Relaxed surfaces of Cu2CdSnTe3S (Cm)

Miller indices refer to the conventional cell with roughly a = 8.7 Å, b = 8.7 Å, c = 7.4 Å, beta = 125.1°. A slab's termination, or an adsorbate's site, needn't be the most stable one. Unless it was free, the lattice is the bulk crystal's, which may come from another functional.

A (31-2) slab (4 Cd, 8 Cu, 4 S, 4 Sn and 12 Te atoms), relaxed in r2SCAN+rVV10 with the first 12 atoms held:
32
Lattice="7.3449 0 0 0.1167 11.305 0 0 0 24.5025" pbc="T T F"
Te 6.586 10.31 10.295
Cu 1.412 0.139 10.874
Te 0.067 6.479 11.135
Sn 2.738 7.204 11.259
S 1.541 2.238 11.742
Cu 3.653 3.027 12.052
Te 2.566 9.701 12.45
Cd 5.291 10.29 12.809
Te 4.124 5.45 12.925
Cu 6.411 6.583 13.504
Te 4.949 1.618 13.765
Sn 0.276 2.344 13.889
Te 0.223 7.12 7.168
Te 1.448 4.594 7.574
Cd 2.229 8.75 8.138
Sn 5.138 0.721 8.365
Te 2.342 0.169 8.457
Cu 3.569 5.101 8.779
S 4.091 7.254 9.162
Cu 6.349 7.912 9.322
Te 4.911 3.201 9.795
Cd 0.337 3.851 10.075
S 6.622 8.72 14.319
Cu 1.389 9.517 14.719
Te 0.264 4.902 14.995
Cd 2.964 5.575 15.631
Te 1.529 0.645 15.652
Cu 3.528 2.198 15.795
Cu 5.628 4.545 16.357
Sn 5.628 7.618 16.383
Te 2.858 8.247 16.433
S 3.822 3.842 17.21

A (011) slab (5 Cd, 10 Cu, 5 S, 5 Sn and 15 Te atoms), relaxed in r2SCAN+rVV10 with the first 16 atoms held:
40
Lattice="8.5442 0 0 -4.2084 10.4412 0 0 0 25.7666" pbc="T T F"
Cu 0.007 5.454 10.799
S 4.278 2.817 11.148
Cu 4.28 5.09 11.052
Te -0.112 2.876 11.233
Te -2.131 6.08 12.086
Te 2.141 6.08 12.086
Sn -2.272 8.839 12.3
Cd 2.27 8.875 12.351
Cu 4.28 1.938 13.247
Cu 0.007 1.573 13.5
S 4.341 9.741 13.596
Te -0.048 9.8 13.681
Te 2.141 2.563 14.534
Te 6.413 2.563 14.534
Sn 2 5.323 14.748
Cd -2.002 5.358 14.799
Sn 1.91 5.688 6.846
Te 2.077 2.864 7.002
Te 6.259 2.651 7.135
Cd -2.041 5.219 8.018
S 0.102 6.248 8.696
Te 4.075 6.277 8.746
Cu -0.135 8.352 9.22
Cu 4.261 8.695 9.223
Te 2.008 9.635 9.622
Cd 2.203 2.328 9.67
Te -2.122 9.814 9.677
Sn 6.21 1.98 9.787
Cu 4.386 9.22 15.813
S 0.072 6.473 15.86
Te 4.212 6.438 16.07
Cu 0.021 8.818 16.072
Sn 6.292 1.756 17.218
Cu -0.05 4.844 17.231
Te 2.228 9.458 17.228
Cd 2.163 1.642 17.271
Te -2.127 9.323 17.345
Cu 4.298 4.431 17.419
S 4.319 2.565 18.427
Te -0.093 2.863 18.621

A (13-3) slab (6 Cd, 12 Cu, 6 S, 6 Sn and 18 Te atoms), relaxed in r2SCAN+rVV10 with the first 20 atoms held:
48
Lattice="11.2574 0 0 -3.2047 10.8521 0 0 0 24.9136" pbc="T T F"
Cu 1.851 9.717 10.434
Sn 2.649 2.484 10.568
Te 0.037 3.411 10.573
S 9.066 6.74 10.765
Cu -0.084 5.932 11.05
Cd -2.221 9.208 11.471
Te 6.493 10.402 11.467
Te 7.567 2.945 11.557
Cu 9.915 1.996 12.222
Sn 7.507 5.616 12.356
Te 4.895 6.542 12.361
S 2.667 9.872 12.553
Cu 4.775 9.064 12.838
Cd 5.843 1.488 13.259
Te 3.299 2.682 13.255
Te 1.169 6.077 13.344
Cu 3.516 5.128 14.01
Sn 1.109 8.748 14.143
Te -1.503 9.674 14.148
S -0.527 2.151 14.34
S 10.221 0.498 7.287
Te 7.636 4.226 7.485
Te 5.86 7.442 7.947
Cd 9.751 2.765 8.307
Cu 0.744 0.111 8.371
Te 6.267 0.307 8.695
Sn 5.589 10.053 8.84
Cu 7.784 6.222 9.029
S 4.203 3.617 9.123
Cu 6.36 2.85 9.225
Te 1.444 7.345 9.491
Cd 3.947 6.145 9.632
Te -0.504 10.657 9.762
Cu 1.58 1.385 14.706
Cu 8.051 8.127 15.016
Cd -0.471 4.579 15.094
Te 8.172 5.675 15.095
Te 5.94 9.405 15.177
Cu 6.211 4.24 15.795
Te 6.804 1.834 15.918
S 4.309 5.242 16.156
Cd 4.051 7.779 16.253
Sn 9.623 1.175 16.453
Cu 4.931 0.375 16.625
Te 1.579 8.745 16.902
Te 2.64 1.227 17.096
Sn 2.473 3.894 17.084
Te 0.176 4.98 17.832

A (13-2) slab (10 Cd, 20 Cu, 10 S, 10 Sn and 30 Te atoms), relaxed in r2SCAN+rVV10 with the first 30 atoms held:
80
Lattice="13.5135 0 0 -2.5963 14.4585 0 0 0 25.624" pbc="T T F"
S 9.517 5.179 10.914
S 8.219 12.408 10.914
Cu 0.803 3.67 10.958
Cu -0.495 10.899 10.958
Cd 11.482 6.801 11.228
Cd 10.184 14.03 11.228
Te 8.171 1.475 11.661
Cu 10.124 3.143 11.728
Te 6.873 8.704 11.661
Cu 8.826 10.372 11.728
Te 5.576 4.349 11.942
Te 4.278 11.578 11.942
Sn 7.685 6.136 12.311
Sn 6.387 13.365 12.311
Te 4.119 0.71 12.779
Te 2.821 7.939 12.779
S 1.414 3.648 13.149
S 0.115 10.877 13.149
Cu 6.213 2.139 13.193
Cu 4.915 9.369 13.193
Cd 3.378 5.271 13.464
Cd 2.08 12.5 13.464
Te -1.23 7.174 13.896
Te -2.529 14.403 13.896
Cu 2.021 1.612 13.963
Cu 0.723 8.841 13.963
Te 10.987 2.819 14.178
Te 9.688 10.048 14.178
Sn -0.418 4.605 14.546
Sn -1.716 11.834 14.546
Te 10.294 4.235 6.974
Te 9.459 0.059 7.495
Te 8.03 7.348 7.456
Sn 11.616 1.887 7.769
Sn 10.68 8.031 7.928
Te 5.247 11.1 7.976
Te 6.652 3.825 8.105
Cu 11.888 5.733 8.12
Cu 8.688 5.214 8.774
S 4.129 6.772 8.829
S 2.754 13.998 8.841
Cd 7.279 1.231 8.92
Cd 5.973 8.587 8.945
Cu 6.973 12.554 9.07
Te 2.705 3.032 9.263
Te 1.387 10.314 9.25
Cu 4.678 4.675 9.525
Cu 3.378 11.919 9.497
Te -1.172 13.087 9.691
Te 0.223 5.872 9.774
Sn 2.306 7.828 10.023
Sn 3.479 0.485 10.07
Te 10.875 9.479 10.402
Te 12.202 2.258 10.519
Te 8.318 6.327 15.037
Te 7.001 13.68 15.071
Cd 7.258 10.934 15.177
S 6.784 2.22 15.371
S 5.394 9.328 15.406
Cu 11.729 0.759 15.505
Cu 10.378 7.812 15.516
Cu 7.258 0.082 15.597
Cu 6.032 7.23 15.579
Cd 8.852 3.649 15.875
Te 4.378 5.409 16.129
Te 3.023 12.713 16.152
Te 2.902 1.287 16.413
Te 1.593 8.729 16.415
Cu 2.167 6.341 16.698
Cu 0.673 13.261 16.76
Cd 0.414 2.019 17.239
Sn 5.225 2.863 17.318
Te 0.262 4.835 17.261
Cd -1.018 9.144 17.314
Te -1.375 11.94 17.302
Sn 3.899 10.212 17.357
S 11.643 1.219 17.715
Cu 11.312 5.409 17.702
S 10.726 7.514 17.703
Te 10.232 3.22 18.299

A (15-2) slab (7 Cd, 14 Cu, 7 S, 7 Sn and 21 Te atoms), relaxed in r2SCAN+rVV10 with the first 20 atoms held:
56
Lattice="11.2188 0 0 -4.6545 12.5852 0 0 0 24.9174" pbc="T T F"
S 1.043 11.668 10.574
Cd 6.457 1.526 10.792
Te 4.877 10.607 11.091
Te -2.043 8.976 11.286
Cu 10.477 0.382 11.458
Sn -1.256 11.639 11.541
Cu 2.424 10.368 11.83
Te 1.647 7.919 11.864
S 5.803 6.292 12.121
Cd 6.563 8.735 12.338
Te -1.582 5.231 12.638
Te 2.717 3.601 12.832
Cu -0.636 7.591 13.004
Sn 3.504 6.264 13.087
Te 6.408 2.543 13.411
Cu 7.184 4.992 13.377
S 10.563 0.917 13.667
Cd 0.104 3.36 13.885
Te -1.476 12.441 14.184
Te 2.823 10.811 14.379
Te 2.876 11.035 7.013
S 7.003 9.707 7.616
Te -0.331 8.632 7.692
Cu 8.356 0.431 8.121
Te 4.163 6.844 8.25
Te 7.929 5.984 8.533
Sn 4.678 9.488 8.464
Cu 1.008 10.467 8.691
Cu -2.666 8.457 8.796
Cd -4.031 11.634 9.023
S 0.944 4.532 9.075
Cd 1.466 7.041 9.085
Te 4.949 3.302 9.242
Te 9.138 1.873 9.902
Sn -1.329 4.615 9.924
Cu 5.77 5.632 9.918
Cu 2.616 3.563 10.221
Te 1.736 1.013 10.423
Cu 4.107 2.248 14.527
Sn 8.307 0.919 14.695
Cd 0.154 10.351 14.903
Te 6.854 9.678 14.994
Cu -3.933 12.278 14.99
S -0.691 8.07 15.221
Cu 4.474 9.137 15.25
Cu 0.884 6.688 15.819
Te 3.383 6.972 15.824
Te 7.541 5.402 15.931
Cd 4.911 4.647 16.344
Te 0.286 4.379 16.538
Cu 9.128 3.634 16.701
S 4.095 2.389 16.775
Sn -2.767 8.069 16.8
Te 0.41 0.326 17.45
Te 8.976 1.275 17.435
Sn 1.999 2.736 18.187

A (10-1) slab (3 Cd, 6 Cu, 3 S, 3 Sn and 9 Te atoms), relaxed in r2SCAN+rVV10 with the first 8 atoms held:
24
Lattice="7.3745 0 0 0 8.5694 0 0 0 22.4353" pbc="T T F"
Sn 1.382 4.285 10.646
Cd 1.591 0 10.827
Cu 5.024 1.92 10.895
Cu 5.024 6.649 10.895
Te 4.05 4.285 11.456
S 4.036 0 11.611
Te 0.047 2.142 11.79
Te 0.047 6.427 11.79
Sn 6.125 0 6.604
Te 1.327 0 7.952
Cu 2.408 2.277 7.957
Cd 6.295 4.285 8.023
Cu 2.408 6.292 7.957
S 1.459 4.285 8.102
Te 4.889 1.972 8.295
Te 4.889 6.597 8.295
Sn 3.952 0 14.132
Cu 0.197 2.352 14.364
Cd 4.249 4.285 14.357
Cu 0.197 6.217 14.364
Te 6.598 0 14.977
S 6.666 4.285 14.962
Te 2.63 2.144 15.259
Te 2.63 6.425 15.259

A (13-3) slab (6 Cd, 12 Cu, 6 S, 6 Sn and 18 Te atoms), relaxed in r2SCAN+rVV10 with the first 19 atoms held:
48
Lattice="11.2574 0 0 -3.2047 10.8521 0 0 0 25.0199" pbc="T T F"
Cd 4.178 6.077 10.68
Te 1.634 7.271 10.676
Te -0.496 10.666 10.765
Cu 1.851 9.717 11.43
Sn 2.649 2.484 11.564
Te 0.037 3.411 11.569
S 9.066 6.74 11.761
Cu -0.084 5.932 12.046
Cd -2.221 9.208 12.467
Te 6.493 10.402 12.463
Te 7.567 2.945 12.553
Cu 9.915 1.996 13.218
Sn 7.507 5.616 13.351
Te 4.895 6.542 13.357
S 2.667 9.872 13.549
Cu 4.775 9.064 13.834
Cd 5.843 1.488 14.255
Te 3.299 2.682 14.251
Te 1.169 6.077 14.34
Te 0.989 4.431 7.254
Sn 0.741 7.12 8.017
Te -1.926 7.855 7.952
S 10.51 0.492 8.368
Te 7.808 4.167 8.462
Cu 2.854 3.962 8.732
Cd 10.284 3.026 8.91
Te 5.879 7.473 8.905
Cu -2.194 10.159 8.98
Te 6.357 0.224 9.597
Cu 8.111 6.393 9.689
Sn 5.734 10.148 9.788
Cu 6.585 2.73 10.145
S 4.397 3.552 10.159
Cu 1.324 1.343 14.993
Cu 3.532 5.145 15.068
Te -1.471 9.712 15.145
Sn 1.161 8.768 15.223
S 10.544 2.018 15.382
Cd -0.74 4.473 15.518
Cu 8.026 8.189 15.978
Te 8.109 5.698 16.147
Te 5.827 9.284 16.214
Cu 6.091 4.303 16.784
Te 6.536 1.818 16.963
S 4.102 5.034 17.219
Cd 3.988 7.453 17.249
Sn 9.259 1.08 17.48
Te 1.784 8.986 17.845

A (13-3) slab (6 Cd, 12 Cu, 6 S, 6 Sn and 18 Te atoms), relaxed in r2SCAN+rVV10 with the first 19 atoms held:
48
Lattice="11.2574 0 0 -3.2047 10.8521 0 0 0 25.0199" pbc="T T F"
Cd 4.178 6.077 10.68
Te 1.634 7.271 10.676
Te -0.496 10.666 10.765
Cu 1.851 9.717 11.43
Sn 2.649 2.484 11.564
Te 0.037 3.411 11.569
S 9.066 6.74 11.761
Cu -0.084 5.932 12.046
Cd -2.221 9.208 12.467
Te 6.493 10.402 12.463
Te 7.567 2.945 12.553
Cu 9.915 1.996 13.218
Sn 7.507 5.616 13.351
Te 4.895 6.542 13.357
S 2.667 9.872 13.549
Cu 4.775 9.064 13.834
Cd 5.843 1.488 14.255
Te 3.299 2.682 14.251
Te 1.169 6.077 14.34
Te 0.989 4.401 7.258
Te -1.933 7.86 7.946
Sn 0.716 7.08 8.03
S 10.502 0.475 8.372
Te 7.806 4.147 8.502
Cu 2.859 3.947 8.733
Cd 10.28 2.996 8.909
Te 5.881 7.471 8.902
Cu -2.193 10.147 8.983
Te 6.342 0.207 9.595
Cu 8.116 6.387 9.687
Sn 5.724 10.131 9.789
Cu 6.58 2.684 10.164
S 4.4 3.553 10.166
Cu 1.331 1.332 14.992
Cu 3.536 5.155 15.064
Te -1.481 9.708 15.146
Sn 1.154 8.767 15.227
S 10.554 2.027 15.378
Cd -0.737 4.48 15.523
Cu 8.025 8.166 15.978
Te 8.108 5.69 16.145
Te 5.85 9.313 16.198
Cu 6.098 4.253 16.8
Te 6.567 1.803 16.954
S 4.152 5.112 17.198
Cd 3.99 7.521 17.261
Sn 9.287 1.081 17.476
Te 1.759 9.008 17.848

A (31-3) slab (10 Cd, 20 Cu, 10 S, 10 Sn and 30 Te atoms), relaxed in r2SCAN+rVV10 with the first 30 atoms held:
80
Lattice="13.5454 0 0 2.7349 14.4932 0 0 0 25.5766" pbc="T T F"
S 13.544 1.006 10.677
S 14.911 8.252 10.677
Sn 4.803 2.799 10.858
Sn 6.17 10.046 10.858
Te 2.725 4.55 11.406
Te 4.093 11.796 11.406
Te 4.101 0.216 11.64
Te 5.469 7.463 11.64
Cu 7.675 6.056 11.712
Cu 9.042 13.303 11.712
Cd 8.784 1.836 12.145
Cd 10.151 9.082 12.145
Te 6.791 3.782 12.518
Te 8.159 11.029 12.518
Cu 11.319 5.368 12.709
Cu 12.687 12.615 12.709
S 9.498 6.718 12.902
S 10.865 13.964 12.902
Sn 12.935 1.265 13.082
Sn 14.302 8.512 13.082
Te 10.857 3.015 13.631
Te 12.225 10.262 13.631
Cu 2.261 4.522 13.937
Te 13.601 5.929 13.864
Cu 3.629 11.768 13.937
Te 14.968 13.175 13.864
Cd 3.37 0.301 14.37
Cd 4.738 7.548 14.37
Te 1.378 2.248 14.743
Te 2.745 9.495 14.743
Te 1.887 3.886 7.296
Te 3.234 6.332 7.765
Te 4.954 14.278 7.751
Cu 3.4 1.985 7.936
Sn 10.316 4.492 8.133
Sn 11.604 11.66 8.08
Cd 6.963 12.557 8.335
Cd 5.68 5.257 8.37
S 5.478 2.634 8.482
S 6.776 9.979 8.507
Cu 7.204 1.278 8.851
Cu 8.527 8.669 8.873
Te 8.16 6.153 9.16
Te 9.518 13.312 9.167
Te 9.558 1.956 9.379
Te 10.944 9.132 9.387
Cd 0.669 3.387 9.801
Cu 11.512 0.479 9.97
Cu 12.873 7.625 10
Te 13.345 12.618 10.181
Te 12.099 5.235 10.256
Cu 3.249 6.811 10.315
Cu 4.604 14.151 10.291
Cd 15.285 10.729 10.433
Cu 6.019 4.008 14.955
Cu 7.287 11.076 14.968
S 4.073 5.163 15.101
S 5.427 12.435 15.156
Sn 8.876 6.977 15.343
Sn 10.399 14.062 15.367
Te 5.627 1.5 15.606
Te 6.77 8.703 15.907
Cu 10.323 3.014 16.145
Cu 11.675 10.249 16.151
Te 9.485 11.629 16.235
Te 8.164 4.476 16.265
Cd 12.804 5.918 16.648
Cd 14.279 13.165 16.648
Cu 14.825 9.231 16.822
Te 9.563 0.677 17
Te 10.853 7.941 16.995
Cu 13.814 2.208 17.113
S 13.49 10.873 17.246
S 12.134 3.607 17.262
Cu 3.975 1.328 17.391
Sn 5.414 13.57 17.444
Sn 3.482 5.285 17.549
Te 1.424 7.093 18.11
Te 2.821 14.329 18.155
Te 2.406 2.857 18.489

A (11-1) slab (3 Cd, 6 Cu, 3 S, 3 Sn and 9 Te atoms), relaxed in r2SCAN+rVV10 with the first 10 atoms held:
24
Lattice="6.0506 0 0 -2.9892 6.7091 0 0 0 29.4712" pbc="T T F"
Te 2.938 0.351 11.522
Cu 1.347 2.146 12.57
Te 3.011 4.023 13.127
Cd 1.585 6.371 13.722
S -0.014 1.681 14.333
Cu -1.372 3.387 14.981
Te -0.023 5.408 15.816
Sn 1.35 0.903 16.271
Te 2.92 3.12 16.901
Cu 1.329 4.915 17.949
Te 3.275 1.084 7.167
Cu -1.559 6.52 8.105
Cd 2.138 3.08 8.592
S 2.891 5.509 9.122
Cu 4.47 0.648 9.412
Te -0.031 2.565 10.356
Sn -1.561 4.823 10.92
Te -0.012 0.085 18.5
Cd 4.492 2.324 19.116
S -0.29 4.529 19.585
Cu -1.363 6.358 20.461
Sn 1.75 3.751 20.721
Te 3.402 1.215 21.474
Te 2.582 6.047 22.102
